Relaxed structures from a DFT study of the etch step (*O)Si(CH3)3 + H2O(g) → *OH + Si(CH3)3(OH)(g) (H2O breaking the last Si-O back bond) on α-cristobalite SiO2(101) with 4.9 single silanols per nm²

They can include metastable forms, forms that only their symmetry keeps from distorting, and reference structures, such as a clean host or a free molecule. Many lattices were held, and may come from another functional. Learned potentials proposed many of the starting structures, and made any amorphous part.

A slab (3 C, 24 H, 64 O and 33 Si atoms), relaxed in r2SCAN+rVV10 with the first 40 atoms held:
124
Lattice="12.8567 0 0 -2.0524 12.6918 0 0 0 25" pbc="T T F"
H 7.08 2.814 6
H 3.353 5.987 6
H -0.375 9.16 6
H 8.755 12.333 6
H 1.73 0.184 6.474
H 10.859 3.357 6.474
H 7.132 6.53 6.474
H 3.405 9.703 6.474
O 5.86 1.102 7.332
O 2.133 4.275 7.332
O 11.262 7.448 7.332
O 7.535 10.621 7.332
Si 6.589 2.542 7.355
Si 2.862 5.715 7.355
Si -0.866 8.888 7.355
Si 8.264 12.061 7.355
Si 2.254 0.295 7.843
O 9.267 0.518 7.774
Si 11.383 3.467 7.843
O 5.539 3.691 7.774
Si 7.656 6.64 7.843
O 1.812 6.864 7.774
Si 3.929 9.813 7.843
O 10.941 10.037 7.774
O 0 2.816 7.898
O 9.129 5.989 7.898
O 5.402 9.162 7.898
O 1.675 12.335 7.898
Si 5.232 0.017 8.345
O 2.383 1.84 8.29
Si 1.505 3.19 8.345
O 11.512 5.013 8.29
Si 10.634 6.363 8.345
O 7.785 8.186 8.29
Si 6.907 9.536 8.345
O 4.058 11.358 8.29
O 7.806 2.577 8.414
O 4.078 5.75 8.414
O 0.351 8.923 8.414
O 9.481 12.096 8.414
Si 9.108 1.722 8.847
O 10.409 2.678 8.865
Si 5.378 4.89 8.854
O 6.68 5.848 8.866
Si 1.65 8.065 8.855
O 2.954 9.019 8.867
Si 10.781 11.239 8.853
O -0.773 12.193 8.866
O 5.26 0.656 9.824
O 1.532 3.831 9.824
O 10.657 7.01 9.822
O 6.895 10.161 9.836
O 8.929 1.15 10.345
O 5.187 4.295 10.344
O 1.443 7.497 10.354
O 10.581 10.675 10.355
O 0.064 2.166 11.228
O 9.154 5.372 11.218
O 1.747 11.667 11.22
Si 4.577 0.399 11.256
Si 0.853 3.582 11.261
Si 9.967 6.774 11.255
O 5.453 8.533 11.317
Si 6.241 9.948 11.297
O 3.544 1.6 11.576
O -0.168 4.789 11.588
O 8.966 7.995 11.586
O 5.242 11.171 11.636
Si 9.396 1.395 11.875
Si 5.649 4.511 11.883
Si 1.914 7.69 11.893
Si 11.055 10.883 11.891
O 7.125 3.91 12.144
O 3.378 7.062 12.124
O -0.33 10.269 12.128
O 10.855 0.767 12.156
O 9.529 2.965 12.23
O 5.758 6.079 12.238
O 2.036 9.254 12.286
O -1.68 12.447 12.278
O 5.718 0.424 12.401
Si 12.405 1.139 12.38
O 2.007 3.59 12.397
Si 8.666 4.323 12.361
O 11.121 6.767 12.39
Si 4.918 7.45 12.408
O 7.424 9.978 12.403
Si 1.217 10.641 12.365
Si 3.329 2.715 12.735
Si -0.412 5.905 12.74
Si 8.737 9.102 12.75
O 8.32 0.652 12.819
O 4.599 3.713 12.825
O 0.853 6.908 12.836
O 10.009 10.1 12.844
Si 5.025 12.309 12.772
O -0.218 1.841 13.836
O 8.899 5.01 13.824
O 1.43 11.358 13.82
O 5.069 8.037 13.91
O 3.001 1.964 14.146
H 3.278 1.041 14.218
H 0.69 1.803 14.17
H 9.811 4.978 14.151
O -0.763 5.167 14.151
H 5.962 8.23 14.224
O 8.41 8.369 14.165
H 2.319 11.281 14.189
O 4.807 11.632 14.21
H -0.419 4.274 14.279
H 8.707 7.457 14.276
H 9.409 0.234 15.506
H 8.119 1.434 15.619
Si 5.161 11.826 15.826
C 8.478 0.483 16.023
H 6.737 9.929 15.977
H 5.188 0.512 16.198
H 5.069 9.401 16.252
C 5.789 10.198 16.455
H 2.805 11.5 16.569
C 3.554 12.295 16.645
H 8.711 0.635 17.081
H 5.961 10.231 17.535
H 3.698 12.497 17.711

A slab (3 C, 24 H, 64 O and 33 Si atoms), relaxed in r2SCAN+rVV10 with the first 40 atoms held:
124
Lattice="12.8567 0 0 -2.0524 12.6918 0 0 0 25" pbc="T T F"
H 7.08 2.814 6
H 3.353 5.987 6
H -0.375 9.16 6
H 8.755 12.333 6
H 1.73 0.184 6.474
H 10.859 3.357 6.474
H 7.132 6.53 6.474
H 3.405 9.703 6.474
O 5.86 1.102 7.332
O 2.133 4.275 7.332
O 11.262 7.448 7.332
O 7.535 10.621 7.332
Si 6.589 2.542 7.355
Si 2.862 5.715 7.355
Si -0.866 8.888 7.355
Si 8.264 12.061 7.355
Si 2.254 0.295 7.843
O 9.267 0.518 7.774
Si 11.383 3.467 7.843
O 5.539 3.691 7.774
Si 7.656 6.64 7.843
O 1.812 6.864 7.774
Si 3.929 9.813 7.843
O 10.941 10.037 7.774
O 0 2.816 7.898
O 9.129 5.989 7.898
O 5.402 9.162 7.898
O 1.675 12.335 7.898
Si 5.232 0.017 8.345
O 2.383 1.84 8.29
Si 1.505 3.19 8.345
O 11.512 5.013 8.29
Si 10.634 6.363 8.345
O 7.785 8.186 8.29
Si 6.907 9.536 8.345
O 4.058 11.358 8.29
O 7.806 2.577 8.414
O 4.078 5.75 8.414
O 0.351 8.923 8.414
O 9.481 12.096 8.414
Si 9.108 1.722 8.848
O 10.409 2.678 8.864
Si 5.378 4.891 8.854
O 6.68 5.848 8.866
Si 1.649 8.065 8.854
O 2.954 9.019 8.867
Si 10.78 11.239 8.853
O -0.773 12.193 8.866
O 5.261 0.654 9.825
O 1.533 3.833 9.823
O 10.659 7.011 9.821
O 6.897 10.16 9.836
O 8.932 1.148 10.346
O 5.188 4.297 10.345
O 1.435 7.494 10.35
O 10.581 10.673 10.354
O 0.072 2.163 11.225
O 9.157 5.373 11.217
O 1.752 11.665 11.224
Si 4.583 0.396 11.261
Si 0.856 3.582 11.259
Si 9.971 6.774 11.255
O 5.459 8.531 11.319
Si 6.247 9.946 11.299
O 3.55 1.597 11.583
O -0.168 4.785 11.59
O 8.971 7.995 11.587
O 5.248 11.17 11.638
Si 9.402 1.395 11.875
Si 5.653 4.512 11.884
Si 1.915 7.683 11.887
Si 11.059 10.88 11.889
O 7.129 3.909 12.142
O 3.38 7.051 12.102
O -0.326 10.263 12.12
O 10.862 0.769 12.156
O 9.534 2.966 12.227
O 5.763 6.079 12.245
O 2.041 9.247 12.281
O -1.673 12.445 12.274
O 5.725 0.42 12.405
Si 12.414 1.137 12.378
O 2.012 3.593 12.393
Si 8.67 4.323 12.359
O 11.125 6.766 12.39
Si 4.915 7.446 12.404
O 7.428 9.975 12.405
Si 1.221 10.633 12.363
Si 3.332 2.718 12.736
Si -0.41 5.902 12.741
O 8.327 0.652 12.82
O 4.604 3.713 12.827
O 0.858 6.902 12.834
Si 8.743 9.101 12.752
O 10.013 10.101 12.845
Si 5.033 12.307 12.774
O -0.203 1.84 13.832
O 8.903 5.008 13.822
O 1.43 11.342 13.823
O 5.039 8.034 13.908
O 2.993 1.977 14.149
H 9.815 4.978 14.149
H 3.299 1.066 14.246
H 0.707 1.804 14.162
O -0.764 5.166 14.151
H 5.922 8.24 14.237
O 8.423 8.367 14.168
H 2.315 11.248 14.199
O 4.823 11.629 14.213
H -0.413 4.278 14.286
H 8.708 7.452 14.273
H 9.45 0.168 15.494
H 8.196 1.399 15.661
Si 5.185 11.807 15.828
H 6.711 9.869 15.943
C 8.535 0.428 16.034
H 5.261 0.551 16.233
H 5.041 9.382 16.282
C 5.786 10.165 16.449
H 2.817 11.541 16.549
C 3.593 12.307 16.654
H 8.793 0.547 17.091
H 5.997 10.206 17.522
H 3.737 12.47 17.726

A slab (3 C, 24 H, 64 O and 33 Si atoms), relaxed in r2SCAN+rVV10 with the first 40 atoms held:
124
Lattice="12.8567 0 0 -2.0524 12.6918 0 0 0 25" pbc="T T F"
H 7.08 2.814 6
H 3.353 5.987 6
H -0.375 9.16 6
H 8.755 12.333 6
H 1.73 0.184 6.474
H 10.859 3.357 6.474
H 7.132 6.53 6.474
H 3.405 9.703 6.474
O 5.86 1.102 7.332
O 2.133 4.275 7.332
O 11.262 7.448 7.332
O 7.535 10.621 7.332
Si 6.589 2.542 7.355
Si 2.862 5.715 7.355
Si -0.866 8.888 7.355
Si 8.264 12.061 7.355
Si 2.254 0.295 7.843
O 9.267 0.518 7.774
Si 11.383 3.467 7.843
O 5.539 3.691 7.774
Si 7.656 6.64 7.843
O 1.812 6.864 7.774
Si 3.929 9.813 7.843
O 10.941 10.037 7.774
O 0 2.816 7.898
O 9.129 5.989 7.898
O 5.402 9.162 7.898
O 1.675 12.335 7.898
Si 5.232 0.017 8.345
O 2.383 1.84 8.29
Si 1.505 3.19 8.345
O 11.512 5.013 8.29
Si 10.634 6.363 8.345
O 7.785 8.186 8.29
Si 6.907 9.536 8.345
O 4.058 11.358 8.29
O 7.806 2.577 8.414
O 4.078 5.75 8.414
O 0.351 8.923 8.414
O 9.481 12.096 8.414
Si 9.107 1.721 8.85
O 10.409 2.677 8.864
Si 5.378 4.891 8.852
O 6.679 5.849 8.865
Si 1.651 8.065 8.854
O 2.954 9.021 8.867
Si 10.781 11.238 8.854
O -0.773 12.194 8.866
O 5.254 0.661 9.821
O 1.528 3.834 9.823
O 10.663 7.013 9.819
O 6.894 10.166 9.833
O 5.188 4.294 10.342
O 8.928 1.152 10.351
O 1.452 7.491 10.352
O 10.585 10.672 10.356
O 0.06 2.178 11.234
O 9.153 5.384 11.217
O 1.735 11.69 11.231
Si 4.572 0.417 11.257
Si 0.848 3.594 11.26
Si 9.968 6.784 11.251
O 5.438 8.553 11.316
Si 6.237 9.962 11.294
O 3.545 1.624 11.574
O -0.17 4.805 11.584
O 8.968 8.009 11.571
O 5.246 11.195 11.629
Si 9.395 1.403 11.881
Si 5.651 4.523 11.879
Si 1.919 7.697 11.892
Si 11.055 10.886 11.893
O 7.126 3.921 12.146
O 3.382 7.074 12.143
O -0.33 10.277 12.138
O 10.853 0.776 12.166
O 9.529 2.975 12.228
O 5.765 6.094 12.22
O 2.04 9.265 12.266
O -1.683 12.453 12.268
O 5.72 0.449 12.393
Si 12.406 1.146 12.383
O 2.004 3.611 12.394
Si 8.667 4.334 12.361
O 11.118 6.781 12.389
Si 4.925 7.462 12.409
O 7.42 9.984 12.398
Si 1.219 10.649 12.37
Si 3.326 2.739 12.732
Si -0.414 5.919 12.738
Si 8.734 9.108 12.741
O 8.321 0.664 12.834
O 4.597 3.736 12.825
O 0.851 6.922 12.833
O 10.005 10.105 12.845
Si 5.019 12.326 12.77
O -0.208 1.839 13.84
O 8.903 5.021 13.822
O 1.455 11.342 13.831
O 5.111 8.043 13.911
O 2.986 1.995 14.144
H 9.816 4.988 14.149
O -0.77 5.182 14.147
O 8.398 8.354 14.146
H 0.705 1.804 14.165
H 6.02 8.189 14.205
H 2.342 11.221 14.198
O 4.777 11.648 14.205
H 3.326 1.097 14.256
H -0.401 4.302 14.294
H 8.712 7.447 14.251
H 7.73 12.06 14.981
H 7.418 10.375 15.426
H 7.642 1.552 15.694
C 7.218 11.414 15.703
Si 5.398 11.779 15.751
C 7.13 0.826 16.332
H 6.061 1.062 16.312
H 4.544 9.535 16.312
H 7.674 11.587 16.683
C 4.463 10.531 16.758
H 3.399 10.782 16.822
H 7.482 0.979 17.357
H 4.846 10.476 17.781

A slab (3 C, 26 H, 65 O and 33 Si atoms), relaxed in r2SCAN+rVV10 with the first 40 atoms held:
127
Lattice="12.8567 0 0 -2.0524 12.6918 0 0 0 25" pbc="T T F"
H 7.08 2.814 6
H 3.353 5.987 6
H -0.375 9.16 6
H 8.755 12.333 6
H 1.73 0.184 6.474
H 10.859 3.357 6.474
H 7.132 6.53 6.474
H 3.405 9.703 6.474
O 5.86 1.102 7.332
O 2.133 4.275 7.332
O 11.262 7.448 7.332
O 7.535 10.621 7.332
Si 6.589 2.542 7.355
Si 2.862 5.715 7.355
Si -0.866 8.888 7.355
Si 8.264 12.061 7.355
Si 2.254 0.295 7.843
O 9.267 0.518 7.774
Si 11.383 3.467 7.843
O 5.539 3.691 7.774
Si 7.656 6.64 7.843
O 1.812 6.864 7.774
Si 3.929 9.813 7.843
O 10.941 10.037 7.774
O 0 2.816 7.898
O 9.129 5.989 7.898
O 5.402 9.162 7.898
O 1.675 12.335 7.898
Si 5.232 0.017 8.345
O 2.383 1.84 8.29
Si 1.505 3.19 8.345
O 11.512 5.013 8.29
Si 10.634 6.363 8.345
O 7.785 8.186 8.29
Si 6.907 9.536 8.345
O 4.058 11.358 8.29
O 7.806 2.577 8.414
O 4.078 5.75 8.414
O 0.351 8.923 8.414
O 9.481 12.096 8.414
Si 9.111 1.725 8.839
O 10.409 2.682 8.863
Si 5.378 4.891 8.857
O 6.68 5.848 8.865
Si 1.647 8.065 8.852
O 2.956 9.014 8.868
Si 10.776 11.237 8.851
O -0.773 12.188 8.866
O 5.288 0.609 9.85
O 1.541 3.832 9.823
O 10.677 7.017 9.815
O 6.901 10.138 9.848
O 8.952 1.146 10.332
O 1.414 7.492 10.345
O 10.518 10.673 10.34
O 5.194 4.316 10.358
O 0.127 2.12 11.218
O 9.166 5.368 11.182
Si 9.988 6.762 11.243
O 1.758 11.631 11.243
Si 4.619 0.34 11.295
Si 0.889 3.55 11.265
Si 6.277 9.921 11.321
O 5.476 8.512 11.355
O 3.609 1.564 11.606
O -0.154 4.733 11.612
O 8.986 7.977 11.582
O 5.293 11.148 11.684
Si 9.443 1.413 11.847
Si 5.667 4.504 11.899
Si 1.897 7.666 11.879
Si 11.058 10.84 11.857
O -0.336 10.18 11.964
O 10.892 0.766 12.131
O 7.153 3.914 12.131
O 3.368 7.028 12.056
O 9.58 2.983 12.198
Si 8.695 4.327 12.337
O 5.756 6.067 12.3
O 2.023 9.216 12.317
O -1.652 12.397 12.271
Si 12.452 1.1 12.369
O 2.055 3.563 12.386
O 11.137 6.73 12.381
Si 4.888 7.425 12.407
O 7.456 9.939 12.431
Si 1.174 10.599 12.359
O 5.743 0.328 12.467
Si -0.404 5.863 12.746
O 8.341 0.71 12.783
Si 3.367 2.683 12.751
O 4.637 3.684 12.843
O 0.865 6.861 12.835
Si 8.776 9.064 12.764
Si 5.106 12.305 12.804
O 10.038 10.071 12.85
O -0.172 1.802 13.824
O 8.937 5.02 13.795
O 1.27 11.304 13.809
O 4.91 8.027 13.922
H 9.849 4.981 14.124
H 0.736 1.757 14.162
O 3.009 1.948 14.161
O -0.772 5.144 14.162
H 8.738 7.383 14.247
O 8.487 8.312 14.175
H 3.325 1.04 14.272
H -0.409 4.262 14.313
H 5.767 8.229 14.316
O 5.11 11.674 14.293
H 1.836 10.802 14.459
H 8.214 12.122 14.573
H 3.253 9.129 14.916
H 3.786 10.549 14.887
H 9.647 0.993 15.12
O 3.056 10.015 15.253
C 7.671 12.626 15.378
H 6.993 9.556 15.707
Si 6.024 11.831 15.703
H 8.282 12.547 16.284
H 6.768 1.116 16.388
C 6.303 10.112 16.35
H 5.372 9.55 16.458
C 7.031 0.159 16.851
H 4.05 12.33 17.1
H 6.771 10.163 17.339
H 7.555 0.374 17.787

A slab (3 C, 26 H, 65 O and 33 Si atoms), relaxed in r2SCAN+rVV10 with the first 40 atoms held:
127
Lattice="12.8567 0 0 -2.0524 12.6918 0 0 0 25" pbc="T T F"
H 7.08 2.814 6
H 3.353 5.987 6
H -0.375 9.16 6
H 8.755 12.333 6
H 1.73 0.184 6.474
H 10.859 3.357 6.474
H 7.132 6.53 6.474
H 3.405 9.703 6.474
O 5.86 1.102 7.332
O 2.133 4.275 7.332
O 11.262 7.448 7.332
O 7.535 10.621 7.332
Si 6.589 2.542 7.355
Si 2.862 5.715 7.355
Si -0.866 8.888 7.355
Si 8.264 12.061 7.355
Si 2.254 0.295 7.843
O 9.267 0.518 7.774
Si 11.383 3.467 7.843
O 5.539 3.691 7.774
Si 7.656 6.64 7.843
O 1.812 6.864 7.774
Si 3.929 9.813 7.843
O 10.941 10.037 7.774
O 0 2.816 7.898
O 9.129 5.989 7.898
O 5.402 9.162 7.898
O 1.675 12.335 7.898
Si 5.232 0.017 8.345
O 2.383 1.84 8.29
Si 1.505 3.19 8.345
O 11.512 5.013 8.29
Si 10.634 6.363 8.345
O 7.785 8.186 8.29
Si 6.907 9.536 8.345
O 4.058 11.358 8.29
O 7.806 2.577 8.414
O 4.078 5.75 8.414
O 0.351 8.923 8.414
O 9.481 12.096 8.414
Si 9.109 1.722 8.848
O 10.408 2.68 8.863
Si 5.379 4.892 8.853
O 6.679 5.85 8.866
Si 1.648 8.065 8.851
O 2.955 9.017 8.868
Si 10.777 11.238 8.853
O -0.773 12.189 8.866
O 5.266 0.627 9.839
O 1.541 3.837 9.821
O 10.674 7.015 9.818
O 6.894 10.168 9.833
O 8.942 1.15 10.346
O 1.436 7.477 10.342
O 10.546 10.669 10.346
O 5.193 4.312 10.351
O 0.133 2.126 11.22
O 9.182 5.36 11.194
Si 4.614 0.385 11.294
Si 0.883 3.56 11.262
Si 9.991 6.762 11.251
O 5.462 8.542 11.314
Si 6.26 9.959 11.302
O 1.748 11.675 11.279
O 3.6 1.609 11.604
O -0.161 4.745 11.603
O 8.981 7.971 11.589
O 5.267 11.171 11.679
Si 9.433 1.394 11.87
Si 5.677 4.517 11.883
Si 1.913 7.667 11.876
Si 11.064 10.844 11.872
O -0.323 10.201 12.021
O 10.897 0.767 12.124
O 7.154 3.916 12.126
O 3.386 7.039 12.094
O 9.57 2.968 12.217
Si 8.698 4.318 12.345
O 5.788 6.089 12.252
O 2.048 9.225 12.277
O -1.652 12.402 12.281
O 5.758 0.408 12.434
Si 12.451 1.107 12.37
O 2.044 3.596 12.39
O 11.144 6.743 12.386
Si 4.92 7.441 12.368
O 7.449 9.957 12.396
Si 1.201 10.604 12.371
Si 3.365 2.73 12.748
Si -0.396 5.873 12.743
O 8.365 0.669 12.824
O 4.631 3.735 12.84
O 0.874 6.873 12.832
Si 8.755 9.077 12.753
O 10.038 10.058 12.847
Si 5.079 12.319 12.826
O -0.168 1.817 13.821
O 8.924 5.02 13.802
O 5.027 8.05 13.888
O 1.37 11.244 13.851
H 9.829 4.968 14.145
H 0.739 1.766 14.159
O 3.012 2.011 14.168
O -0.737 5.15 14.164
H 5.917 8.278 14.196
O 8.404 8.334 14.159
H 3.43 1.158 14.344
H -0.413 4.248 14.282
H 8.698 7.419 14.259
O 5.02 11.726 14.317
H 1.97 10.725 14.427
H 3.742 9.095 14.642
H 4.333 11.082 14.575
O 3.285 9.786 15.165
H 5.603 8.404 16.837
Si 3.435 9.599 16.836
H 5.842 10.159 16.78
H 2.78 7.217 16.858
H 1.374 8.254 17.114
C 5.238 9.361 17.222
H 1.731 11.349 17.194
H 3.362 12.042 17.152
C 2.432 8.125 17.359
C 2.768 11.194 17.508
H 5.415 9.365 18.301
H 2.508 7.957 18.438
H 2.787 11.208 18.602

A slab (3 C, 26 H, 65 O and 33 Si atoms), relaxed in r2SCAN+rVV10 with the first 40 atoms held:
127
Lattice="12.8567 0 0 -2.0524 12.6918 0 0 0 25" pbc="T T F"
H 7.08 2.814 6
H 3.353 5.987 6
H -0.375 9.16 6
H 8.755 12.333 6
H 1.73 0.184 6.474
H 10.859 3.357 6.474
H 7.132 6.53 6.474
H 3.405 9.703 6.474
O 5.86 1.102 7.332
O 2.133 4.275 7.332
O 11.262 7.448 7.332
O 7.535 10.621 7.332
Si 6.589 2.542 7.355
Si 2.862 5.715 7.355
Si -0.866 8.888 7.355
Si 8.264 12.061 7.355
Si 2.254 0.295 7.843
O 9.267 0.518 7.774
Si 11.383 3.467 7.843
O 5.539 3.691 7.774
Si 7.656 6.64 7.843
O 1.812 6.864 7.774
Si 3.929 9.813 7.843
O 10.941 10.037 7.774
O 0 2.816 7.898
O 9.129 5.989 7.898
O 5.402 9.162 7.898
O 1.675 12.335 7.898
Si 5.232 0.017 8.345
O 2.383 1.84 8.29
Si 1.505 3.19 8.345
O 11.512 5.013 8.29
Si 10.634 6.363 8.345
O 7.785 8.186 8.29
Si 6.907 9.536 8.345
O 4.058 11.358 8.29
O 7.806 2.577 8.414
O 4.078 5.75 8.414
O 0.351 8.923 8.414
O 9.481 12.096 8.414
Si 9.112 1.725 8.837
O 10.409 2.683 8.864
Si 5.378 4.891 8.856
O 6.679 5.849 8.865
Si 1.648 8.065 8.853
O 2.956 9.016 8.868
Si 10.776 11.237 8.852
O -0.773 12.188 8.867
O 5.287 0.619 9.843
O 1.545 3.83 9.824
O 10.675 7.014 9.817
O 6.877 10.159 9.843
O 8.955 1.138 10.328
O 1.426 7.487 10.345
O 10.527 10.67 10.343
O 5.194 4.308 10.354
O 0.142 2.112 11.221
O 9.176 5.358 11.19
Si 9.993 6.755 11.249
O 1.774 11.629 11.239
Si 4.62 0.345 11.286
Si 0.896 3.546 11.268
O 5.498 8.497 11.338
Si 6.273 9.921 11.322
O 3.595 1.558 11.597
O -0.15 4.726 11.616
O 8.988 7.965 11.594
O 5.266 11.113 11.745
Si 9.456 1.398 11.84
Si 5.673 4.489 11.894
Si 1.912 7.662 11.879
Si 11.072 10.832 11.86
O -0.319 10.181 11.969
O 10.907 0.755 12.125
O 7.159 3.896 12.123
O 3.385 7.031 12.067
O 9.585 2.966 12.198
Si 8.7 4.311 12.337
O 5.768 6.052 12.294
O 2.039 9.213 12.309
O -1.64 12.388 12.275
O 5.754 0.361 12.446
Si 12.465 1.091 12.369
O 2.061 3.563 12.391
O 11.147 6.727 12.382
Si 4.912 7.416 12.399
O 7.473 9.953 12.405
Si 1.194 10.597 12.359
Si 3.369 2.674 12.748
Si -0.393 5.861 12.747
O 8.37 0.674 12.777
O 4.644 3.67 12.838
O 0.879 6.856 12.833
Si 8.776 9.068 12.762
Si 5.093 12.315 12.821
O 10.056 10.052 12.85
O -0.168 1.789 13.827
O 8.933 4.995 13.801
O 1.311 11.297 13.809
O 4.978 8.028 13.91
H 9.844 4.961 14.131
H 3.314 1.012 14.244
H 0.736 1.739 14.173
O 3.022 1.93 14.155
O -0.76 5.145 14.165
O 8.44 8.329 14.173
H -0.397 4.264 14.319
H 8.735 7.416 14.277
H 5.857 8.183 14.278
H 1.902 10.79 14.437
O 5.062 11.786 14.353
H 8.157 12.196 14.505
H 3.373 9.14 14.83
H 3.845 10.578 14.965
H 8.399 2.002 15.075
O 3.108 9.989 15.212
H 7.831 10.702 15.396
C 7.739 11.792 15.43
Si 5.973 12.308 15.683
C 7.845 1.461 15.846
H 6.796 1.766 15.78
H 8.362 12.146 16.258
H 8.22 1.792 16.82
H 5.314 10.37 17.099
C 5.242 11.459 17.164
H 4.186 11.709 17.3
H 5.778 11.775 18.064

A slab (3 C, 26 H, 65 O and 33 Si atoms), relaxed in r2SCAN+rVV10 with the first 40 atoms held:
127
Lattice="12.8567 0 0 -2.0524 12.6918 0 0 0 25" pbc="T T F"
H 7.08 2.814 6
H 3.353 5.987 6
H -0.375 9.16 6
H 8.755 12.333 6
H 1.73 0.184 6.474
H 10.859 3.357 6.474
H 7.132 6.53 6.474
H 3.405 9.703 6.474
O 5.86 1.102 7.332
O 2.133 4.275 7.332
O 11.262 7.448 7.332
O 7.535 10.621 7.332
Si 6.589 2.542 7.355
Si 2.862 5.715 7.355
Si -0.866 8.888 7.355
Si 8.264 12.061 7.355
Si 2.254 0.295 7.843
O 9.267 0.518 7.774
Si 11.383 3.467 7.843
O 5.539 3.691 7.774
Si 7.656 6.64 7.843
O 1.812 6.864 7.774
Si 3.929 9.813 7.843
O 10.941 10.037 7.774
O 0 2.816 7.898
O 9.129 5.989 7.898
O 5.402 9.162 7.898
O 1.675 12.335 7.898
Si 5.232 0.017 8.345
O 2.383 1.84 8.29
Si 1.505 3.19 8.345
O 11.512 5.013 8.29
Si 10.634 6.363 8.345
O 7.785 8.186 8.29
Si 6.907 9.536 8.345
O 4.058 11.358 8.29
O 7.806 2.577 8.414
O 4.078 5.75 8.414
O 0.351 8.923 8.414
O 9.481 12.096 8.414
Si 9.112 1.724 8.838
O 10.408 2.683 8.863
Si 5.378 4.89 8.856
O 6.679 5.849 8.865
Si 1.649 8.065 8.852
O 2.956 9.017 8.869
Si 10.777 11.237 8.852
O -0.773 12.188 8.867
O 5.28 0.627 9.839
O 1.546 3.833 9.823
O 10.672 7.013 9.819
O 6.874 10.161 9.842
O 8.959 1.134 10.327
O 1.435 7.481 10.344
O 10.532 10.67 10.344
O 5.195 4.303 10.352
O 0.147 2.116 11.223
O 9.179 5.359 11.199
Si 4.62 0.36 11.285
Si 0.897 3.552 11.267
Si 9.996 6.757 11.254
O 5.507 8.497 11.343
Si 6.275 9.925 11.324
O 1.78 11.64 11.251
O 3.589 1.567 11.598
O -0.148 4.733 11.612
O 8.991 7.966 11.603
Si 9.461 1.39 11.841
O 5.259 11.109 11.75
Si 5.68 4.485 11.889
Si 1.923 7.661 11.877
Si 11.079 10.835 11.859
O -0.311 10.185 11.971
O 10.914 0.751 12.12
O 7.164 3.886 12.118
O 3.396 7.032 12.076
O 9.591 2.961 12.191
Si 8.705 4.302 12.338
O 5.78 6.048 12.285
O 2.048 9.214 12.297
O -1.63 12.392 12.272
O 5.766 0.392 12.43
Si 12.469 1.092 12.369
O 2.063 3.577 12.39
O 11.153 6.732 12.384
Si 4.926 7.413 12.402
O 7.48 9.966 12.399
Si 1.203 10.596 12.359
Si 3.368 2.685 12.748
Si -0.387 5.865 12.747
O 8.377 0.664 12.774
O 4.649 3.673 12.838
O 0.886 6.859 12.832
Si 8.779 9.078 12.764
Si 5.091 12.321 12.816
O 10.064 10.056 12.851
O -0.164 1.789 13.828
O 8.93 4.972 13.809
O 1.327 11.279 13.819
O 5.006 8.012 13.916
H 9.838 4.935 14.145
H 0.742 1.747 14.17
O 3.016 1.95 14.16
O -0.746 5.147 14.165
O 8.432 8.356 14.18
H 3.33 1.041 14.273
H -0.392 4.262 14.313
H 8.757 7.458 14.311
H 5.888 8.173 14.277
O 5.017 11.781 14.337
H 1.891 10.751 14.446
H 3.862 10.422 14.842
H 3.32 9.008 14.914
H 8.272 1.979 15.144
O 3.121 9.907 15.21
H 9.566 0.787 15.342
H 5.38 1.271 15.746
C 8.614 1.137 15.752
Si 5.294 12.472 15.852
C 5.709 0.462 16.408
H 2.885 12.378 16.414
H 6.811 10.644 16.515
H 8.802 1.514 16.763
C 5.894 11.082 16.924
H 5.143 10.292 17.007
H 5.771 0.875 17.42
H 6.12 11.438 17.934
